Relaxed structures: amorphous Ta68Si24La8 oxide

A learned potential made each cell by melting and quenching, and DFT then relaxed it at 0 K.

A cell of the glass, with its volume free (La3O71Si7Ta21), relaxed in r2SCAN+rVV10:
102
Lattice="11.1145 0 0 0 11.1145 0 0 0 11.1145" pbc="T T T"
O 2.789 3.17 0.178
La 4.095 5.397 0.545
O 5.435 3.244 0.746
O 9.493 7.831 0.68
O 4.714 0.55 0.754
O 11.1 5.727 0.963
Ta 1.878 10.787 1.011
Ta 7.192 4.114 1.166
O 2.36 6.487 1.344
Ta 9.278 9.489 1.299
O 0.105 10.144 1.373
Ta 5.107 9.444 1.647
Ta 4.062 2.213 1.66
O 3.231 9.548 1.736
O 7.433 9.42 1.889
O 2.433 1.121 2.019
O 8.646 5.152 1.972
O 7.678 2.667 2.283
O 5.999 5.249 2.291
O 5.34 7.736 2.349
O 10.512 3.175 2.376
Ta 10.417 5.109 2.541
O 3.395 3.643 2.809
Si 2.191 6.44 2.91
O 8.541 0.268 3.05
O 5.137 1.749 3.125
O 5.662 10.38 3.23
Ta 9.24 2.061 3.252
O 9.598 9.111 3.264
O 1.388 7.757 3.421
O 1.325 5.148 3.532
O 3.669 6.091 3.562
Ta 5.857 6.496 3.839
O 10.049 6.491 3.831
Ta 7.505 9.98 3.942
O 7.346 8.007 4.272
Ta 11.009 8.45 4.317
O 3.382 10.77 4.256
O 10.534 1.303 4.501
O 8.806 3.267 4.576
Ta 3.154 4.286 4.607
O 7.364 5.61 4.645
Ta 4.799 0.721 4.696
O 0.754 9.977 4.925
O 3.853 2.463 5.176
O 5.011 4.791 5.173
O 6.49 11.104 5.259
O 5.105 7.319 5.374
Ta 8.665 6.716 5.522
O 2.92 8.525 5.642
O 8.666 9.933 5.57
O 1.908 3.602 5.915
O 10.421 7.718 5.946
O 1.592 1.133 5.976
Si 11.112 1.367 5.996
O 2.751 5.933 5.984
Ta 2.381 10.306 5.968
O 9.479 5.09 6.234
Si 3.704 7.245 6.183
O 6.793 3.289 6.311
Ta 8.674 3.258 6.495
O 3.882 0.486 6.594
O 8.361 1.363 6.599
Si 5.582 4.269 6.649
O 10.615 2.746 6.734
Si 8.868 10.957 6.783
O 10.5 0.115 6.909
Ta 2.959 2.25 7.175
La 0.723 5.165 7.219
O 7.998 7.022 7.178
O 4.391 3.505 7.382
O 1.827 9.842 7.647
O 6.162 5.312 7.74
O 4.107 7.384 7.739
O 8.438 10.39 8.252
O 1.533 1.42 8.437
O 2.164 3.714 8.473
O 8.567 3.902 8.459
O 4.632 9.994 8.549
Ta 7.502 5.99 8.946
O 3.907 1.64 9.055
La 0.346 10.566 9.136
Ta 4.892 8.227 9.245
O 0.95 5.995 9.324
O 6.677 7.641 9.293
O 9.171 1.458 9.354
O 9.327 6.344 9.459
Si 8.135 0.196 9.591
O 6.599 0.604 9.731
Si 9.273 3.05 9.701
O 10.854 3.433 9.831
Ta 4.661 0.201 9.91
Ta 1.508 2.657 9.961
O 0.329 8.525 10.149
O 3.938 7.26 10.431
O 2.756 10.559 10.445
Ta 10.879 6.821 10.452
O 6.818 5.288 10.591
O 8.844 10.513 10.819
O 0.904 1.085 10.93
O 5.414 9.438 10.88
O 8.477 3.332 11.035

A cell of the glass, with its volume free (La2O69Si8Ta20), relaxed in r2SCAN+rVV10:
99
Lattice="11.4028 0 0 0 11.4028 0 0 0 11.4028" pbc="T T T"
O 10.579 6.669 0.004
O 0.24 10.366 0.054
O 8.027 5.605 0.155
O 5.16 10.232 0.205
Ta 5.943 2.153 0.413
O 1.501 5.629 0.825
Ta 7.232 10.656 0.787
Ta 2.845 4.255 1.092
O 4.383 7.925 1.072
Ta 1.275 9.163 1.169
O 2.74 10.266 1.228
O 4.486 3.25 1.335
Ta 9.266 6.304 1.416
O 8.983 10.64 1.496
O 5.975 0.626 1.741
O 6.972 3.253 1.862
O 1.661 3.164 2.036
Ta 4.488 10.595 2.092
O 9.215 4.661 2.339
O 8.203 7.54 2.253
O 11.146 9.246 2.33
O 3.639 5.502 2.439
O 1.917 7.787 2.427
O 6.414 9.763 2.44
O 9.295 2.097 2.583
O 10.853 6.555 2.648
Si 8.321 3.378 2.712
Si 9.918 10.204 2.771
O 3.659 0.651 2.946
Ta 4.034 7.435 2.862
O 10.658 0.064 3.449
O 4.018 9.323 3.377
O 5.74 7.193 3.545
Si 1.395 3.255 3.657
Ta 0.91 6.641 3.724
Si 10.181 1.541 3.834
La 5.324 3.879 3.766
O 8.915 9.547 3.835
Ta 7.301 8.511 3.927
O 0.099 2.442 4.063
O 1.228 4.813 4.07
O 7.746 3.604 4.234
O 2.757 2.711 4.324
Si 3.639 1.307 4.443
O 2.815 7.24 4.619
O 5.091 1.874 4.788
O 9.267 1.67 5.136
O 8.007 7.292 5.146
O 0.122 7.347 5.208
O 2.905 0.257 5.408
O 6.56 9.518 5.36
O 4.67 4.88 5.729
Ta 8.424 3.172 6.102
Si 2.917 8.078 6.057
O 4.254 8.94 6.058
O 7.939 5.006 6.421
O 1.639 9.04 6.389
O 10.055 9.874 6.512
O 0.768 1.034 6.916
Ta 11.178 8.446 6.856
Ta 7.997 6.789 7.038
O 7.089 2.463 7.051
O 10.029 3.413 7.117
O 5.911 7.123 7.142
O 3.101 7.001 7.24
O 9.882 7.106 7.212
Ta 5.745 9.332 7.178
Ta 2.661 0.196 7.32
Ta 4.485 5.639 7.348
O 7.723 8.754 7.571
O 9.375 0.914 7.66
O 4.399 10.835 7.655
O 3.284 1.795 7.835
Ta 8.69 10.586 7.763
O 6.829 11.015 7.787
Ta 11.056 2.019 7.968
O 3.026 4.639 8.149
La 5.503 1.594 8.466
O 5.639 4.732 8.583
O 0.1 8.803 8.667
O 0.838 3.278 8.789
O 7.98 6.074 8.885
O 1.757 10.825 8.874
O 5.22 8.798 9.09
Si 1.917 4.376 9.264
O 9.459 10.261 9.399
O 11.059 0.978 9.584
Ta 0.05 10.529 9.645
O 1.08 5.738 9.657
Ta 6.852 5.221 10.07
O 6.765 3.335 10.496
O 2.704 3.908 10.643
O 4.68 1.58 10.652
O 5.602 6.495 10.702
Ta 5.517 8.429 10.865
O 7.281 0.751 11.065
Si 0.745 6.472 11.055
O 1.436 7.965 11.12
O 7.29 8.969 11.158

A cell of the glass, with its volume free (La2O67Si7Ta20), relaxed in r2SCAN+rVV10:
96
Lattice="11.111 0 0 0 11.111 0 0 0 11.111" pbc="T T T"
O 0.52 5.508 0
O 6.458 9.295 0.042
O 6.343 0.669 0.481
La 1.785 10.104 0.731
Ta 7.977 10.547 0.709
O 8.728 1.305 0.852
O 10.477 3.296 0.984
O 3.601 0.765 1.283
O 3.245 3.914 1.301
O 8.429 8.764 1.335
Ta 7.041 2.565 1.394
O 4.74 6.931 1.396
Ta 5.132 8.713 1.435
Ta 10.604 1.498 1.549
O 10.192 10.431 1.586
O 7.122 4.517 1.778
Ta 3.119 5.807 1.789
O 1.468 1.903 2.122
O 10.843 7.853 2.139
O 5.336 2.439 2.154
Ta 3.299 2.379 2.332
O 2.172 7.4 2.335
Si 9.73 8.984 2.264
O 3.613 9.418 2.343
O 9.775 5.433 2.716
O 7.624 11.012 2.739
O 1.517 5.104 2.854
O 6.201 8.888 2.938
O 8.195 2.664 2.96
Ta 8.198 4.649 3.332
Ta 0.288 6.416 3.348
O 1.313 10.268 3.267
O 4.179 5.482 3.382
O 10.585 1.125 3.466
O 9.167 8.987 3.803
Ta 2.529 8.772 3.908
Si 0.656 0.307 4.227
O 3.52 2.941 4.201
Ta 7.479 9.85 4.172
O 7.602 6.184 4.324
O 6.301 3.763 4.579
O 1.135 7.744 4.575
O 4.085 7.895 4.664
O 1.784 1.28 4.847
O 9.084 3.81 4.984
Ta 4.764 4.696 4.958
O 10.747 5.85 5.071
O 5.86 10.751 5.11
O 3.117 10.08 5.262
O 6.671 8.374 5.503
O 0.051 10.658 5.528
O 8.402 10.815 5.597
La 7.499 1.993 5.706
Si 7.077 6.789 5.743
O 0.57 3.596 5.776
Si 10.295 4.501 5.825
Ta 4.776 9.318 5.751
Ta 2.217 2.801 5.897
O 5.648 6.015 6.02
O 3.483 4.206 6.292
O 8.151 6.683 6.919
Ta 9.924 10.989 6.885
O 9.281 1.583 7.084
O 9.795 4.601 7.331
O 2.149 2.094 7.63
O 6.292 2.685 7.605
O 4.476 9.034 7.564
O 9.494 9.382 7.784
O 0.156 0.29 8.314
O 7.031 9.116 8.516
Ta 8.949 5.85 8.555
O 2.611 6.608 8.558
O 10.885 6.584 8.585
O 7.198 5.108 8.814
Si 8.565 9.008 9.05
Ta 6.063 3.647 9.148
O 4.522 4.794 9.073
O 5.238 11.086 9.089
Ta 1.187 1.477 9.249
Ta 5.343 9.175 9.304
Si 3.865 6.17 9.503
O 4.977 7.323 9.634
O 8.742 7.511 9.577
O 0.563 3.218 9.744
Ta 1.121 6.785 9.779
O 2.659 0.542 9.933
O 9.441 4.677 10.026
O 4.658 2.495 10.146
O 8.762 10.236 10.118
O 1.063 8.491 10.419
Ta 4.564 0.773 10.668
O 7.103 3.099 10.654
Si 10.772 4.17 10.748
O 2.984 6.109 10.914
O 4.096 9.611 10.926
O 0.354 0.896 11.057

A cell of the glass, with its volume free (La3O71Si7Ta21), relaxed in r2SCAN+rVV10:
102
Lattice="11.1963 0 0 0 11.1963 0 0 0 11.1963" pbc="T T T"
O 4.013 9.635 0.16
Ta 5.373 8.29 0.299
O 3.077 3.126 0.459
Si 7.706 6.108 0.679
O 7.082 7.56 0.824
O 11.146 8.053 0.763
O 11.042 0.003 0.878
O 4.395 6.919 0.934
O 9.28 6.216 1.024
O 6.765 1.977 1.118
O 8.846 9.835 1.138
Si 11.084 1.556 1.331
O 7.084 4.874 1.535
O 9.578 2.002 1.738
La 3.062 5.189 1.707
La 4.163 1.351 1.8
Ta 8.14 3.24 1.917
Ta 10.62 9.591 1.867
O 5.755 9.385 1.968
O 0.89 5.694 2.312
O 1.332 9.732 2.398
O 0.936 1.836 2.536
Ta 10.33 6.052 2.626
O 9.394 4.423 2.87
O 10.007 7.954 3.055
O 4.379 3.227 3.19
O 3.736 10.817 3.336
O 7.366 2.666 3.628
O 3.372 8.286 3.599
O 10.264 10.311 3.608
Ta 5.082 9.275 3.666
Ta 2.186 9.738 4.042
O 3.439 5.38 4.106
O 9.873 2.04 4.285
O 5.903 7.667 4.305
Ta 0.519 2.082 4.517
Si 4.513 4.202 4.486
O 5.928 5.02 4.604
O 1.217 3.736 4.713
O 10.586 6.131 4.663
O 6.075 10.485 4.719
O 1.368 0.237 4.925
O 0.943 8.448 4.877
Ta 10.147 8.859 4.89
O 8.256 9.043 5.088
Si 6.434 6.439 5.182
O 8.041 6.352 5.224
Ta 8.256 2.482 5.272
La 1.729 6.085 5.424
O 3.465 9.653 5.753
O 9.302 3.952 5.933
O 4.305 3.545 5.993
O 8.095 0.784 6.07
Ta 7.341 10.234 6.246
O 10.548 10.224 6.173
Ta 9.541 5.757 6.264
O 0.088 1.894 6.415
O 6.918 3.161 6.517
O 10.06 7.771 6.707
O 6.015 6.72 6.755
Ta 0.87 0.282 6.996
O 2.701 0.696 7.032
O 5.283 1.012 7.027
Ta 4.154 10.619 7.191
O 11.148 5.437 7.321
O 5.836 9.657 7.253
Ta 5.336 2.846 7.511
O 2.42 6.255 7.661
O 8.417 9.575 7.655
O 0.954 9.764 7.929
O 8.277 5.627 7.952
Ta 10.3 9.19 8.091
O 10.251 0.099 8.324
O 5.448 4.694 8.534
Ta 6.389 6.238 8.537
O 9.585 2.887 8.576
O 1.033 1.423 8.842
O 3.843 2.494 8.837
Ta 1.135 5.766 8.864
O 3.56 10.166 8.909
O 6.636 2.313 9.092
O 0.083 7.637 9.161
O 1.673 4.041 9.377
Ta 10.402 1.516 9.516
Ta 8.974 4.458 9.545
O 5.63 7.57 9.649
O 10.521 5.221 9.922
O 9.549 9.313 9.902
Ta 2.44 2.395 10.01
O 7.53 5.743 10.252
Si 2.898 10.27 10.389
O 8.882 0.657 10.495
O 1.601 9.335 10.498
O 6.958 10.348 10.531
Ta 6.702 1.188 10.575
O 1.763 6.583 10.607
Si 0.838 7.936 10.625
O 4.96 0.913 10.812
Si 8.567 10.208 10.8
O 2.495 0.576 10.87
O 0.233 2.286 11.079
O 8.628 3.503 11.105

A cell of the glass, with its volume free (La2O67Si7Ta20), relaxed in r2SCAN+rVV10:
96
Lattice="10.9989 0 0 0 10.9989 0 0 0 10.9989" pbc="T T T"
O 6.334 8.209 0.043
Ta 9.551 8.228 0.207
O 5.722 4.28 0.257
Ta 6.608 6.004 0.333
O 10.116 1.229 0.64
Ta 0.992 6.276 0.613
Ta 10.417 3.233 0.72
O 7.21 10.75 1.15
O 10.616 9.584 1.423
Ta 0.541 0.238 1.51
O 2.361 7.325 1.459
O 3.613 4.956 1.642
O 0.78 4.604 1.803
O 7.521 5.227 1.8
Ta 6.594 9.226 1.82
O 0.938 2.26 1.923
O 10.607 6.98 1.89
O 8.425 8.352 1.947
O 4.756 9.755 1.996
O 5.593 6.96 2.054
O 9.179 3.255 2.183
O 2.243 10.699 2.221
Ta 3.796 6.569 2.491
Si 7.919 4.053 2.836
Si 1.207 3.493 2.959
O 4.536 1.093 3.239
O 6.678 3.077 3.222
Ta 10.072 8.221 3.264
O 10.935 0.539 3.403
Ta 3.658 10.4 3.402
O 2.646 3.429 3.654
O 3.728 8.319 3.748
O 6.807 9.653 3.748
O 0.641 8.969 3.962
O 0.138 3.719 4.119
O 8.583 4.75 4.146
O 3.283 5.89 4.191
O 9.265 9.785 4.182
Ta 5.397 2.251 4.437
O 9.712 7.161 4.7
O 4.851 4.003 4.942
Si 3.266 4.397 4.857
O 2.136 10.819 4.92
Si 9.84 4.143 4.971
Ta 0.102 10.628 4.987
Ta 7.705 10.554 5.148
O 6.788 1.205 5.196
Si 4.288 8.434 5.281
O 4.474 10.044 5.282
O 3.916 1.755 5.702
O 9.293 2.813 5.674
O 5.631 7.623 5.685
O 9.402 0.193 6.018
O 10.371 5.187 6.089
O 2.418 4.284 6.179
O 3.089 7.902 6.235
O 0.634 1.165 6.261
O 10.997 8.731 6.603
O 7.078 9.635 6.626
Ta 2.614 0.8 6.686
Ta 10.036 6.981 6.667
O 8.091 7.3 6.733
Si 6.699 8.055 6.841
Ta 9.644 1.833 7.277
O 0.897 6.644 7.534
Ta 1.856 8.288 7.541
O 2.019 10.157 7.568
O 8.027 1.423 7.925
O 4.096 0.596 8.02
O 9.824 3.617 8.185
La 1.549 4.416 8.204
O 5.857 8.031 8.244
O 1.945 1.825 8.335
O 9.604 6.329 8.432
O 10.509 0.942 8.848
O 3.826 4.236 8.873
O 2.987 7.911 9.026
Si 0.908 1.403 9.542
Ta 8.986 4.883 9.461
O 7.153 5.241 9.515
Ta 4.765 8.158 9.761
Ta 4.187 0.78 9.861
O 5.902 1.169 10.026
O 8.959 9.474 10.063
La 8.2 0.776 10.212
O 0.69 2.861 10.226
O 4.263 9.907 10.327
O 2.153 5.29 10.494
O 4.7 6.42 10.532
O 0.231 7.599 10.452
O 8.833 3.194 10.573
O 1.475 0.36 10.666
Ta 3.917 4.224 10.69
O 10.472 5.041 10.78
O 3.55 2.345 10.851
O 8.48 6.671 10.864

A cell of the glass, with its volume free (La3O71Si7Ta21), relaxed in r2SCAN+rVV10:
102
Lattice="11.2734 0 0 0 11.2734 0 0 0 11.2734" pbc="T T T"
O 2.458 6.03 0.155
O 4.718 4.501 0.451
Si 1.474 4.693 0.499
O 5.701 1.7 0.701
O 2.155 9.177 0.74
O 0.077 10.661 0.663
O 8.581 6.035 0.855
O 0.105 2.635 1.029
Ta 4.159 2.768 1.031
Ta 1.437 7.523 1.178
O 0.277 5.542 1.252
O 2.403 3.834 1.512
Ta 1.748 11.115 1.596
O 8.986 10.843 1.795
O 2.97 1.364 1.938
O 11.022 7.904 1.989
Ta 9.748 6.452 2.195
Si 10.84 2.131 2.462
O 9.229 2.1 2.551
O 0.333 0.742 2.766
Si 8.473 0.696 2.81
O 4.844 3.011 2.902
O 2.236 7.059 2.867
O 6.892 1.019 3.025
O 2.009 10.127 3.127
O 9.728 4.946 3.316
O 0.015 3.035 3.748
O 8.918 7.398 3.656
La 2.494 3.193 3.897
O 9.039 0.127 4.218
Ta 5.881 2.142 4.251
Si 10.676 4.375 4.486
O 3.494 5.147 4.563
O 0.775 5.205 4.682
Ta 2.383 6.585 4.711
O 7.079 3.423 4.751
La 0.422 10.429 4.772
O 7.09 8.998 4.943
O 1.57 1.298 5.174
O 4.139 1.987 5.229
O 0.908 7.918 5.408
O 3.514 7.946 5.446
Ta 7.875 10.583 5.502
O 6.376 0.698 5.561
Ta 8.48 7.642 5.566
O 9.722 4.002 5.766
O 7.472 5.959 5.783
O 9.426 9.47 5.818
O 2.8 10.478 6.116
O 10.068 6.819 6.264
Ta 7.931 4.294 6.44
Ta 2.827 1.147 6.522
O 8.596 0.975 6.658
Si 3.269 8.99 6.668
O 2.109 5.95 6.821
O 6.545 3.018 7.126
O 11.255 11.204 7.07
O 2.224 3.032 7.163
Ta 0.459 7.203 7.163
O 7.998 8.089 7.444
O 7.009 10.471 7.393
O 4.634 9.15 7.508
O 4.546 1.016 7.594
Ta 6.55 1.226 7.612
O 2.047 8.52 7.704
Ta 9.955 0.77 8.008
Ta 1.86 4.567 8.176
O 8.122 4.733 8.253
O 0.261 5.634 8.336
O 2.245 0.674 8.392
Si 7.829 9.398 8.351
O 10.695 2.512 8.459
O 10.853 8.347 8.476
O 4.593 6.87 8.711
O 9.072 10.356 8.814
O 7.999 1.567 8.909
O 3.347 4.834 9.207
Ta 5.004 8.592 9.329
O 5.77 1.006 9.497
Ta 3.744 0.77 9.582
O 6.828 8.973 9.555
O 9.262 6.634 9.68
La 1.281 9.932 9.674
O 3.906 10.108 9.772
O 10.769 0.493 9.867
Si 10.329 7.757 9.934
Ta 8.065 5.209 10.2
O 1.124 3.916 10.325
O 6.357 5.969 10.292
Ta 10.722 2.65 10.422
O 3.63 2.42 10.465
O 9.735 4.134 10.491
Ta 4.414 5.939 10.471
O 0.505 7.598 10.647
Ta 7.202 1.617 10.757
O 7.298 3.532 10.764
O 9.615 8.921 10.821
O 2.381 0.29 10.966
O 4.441 7.758 11.029
O 7.591 11.032 11.046
O 9.177 1.652 11.235
Ta 9.5 10.781 11.207
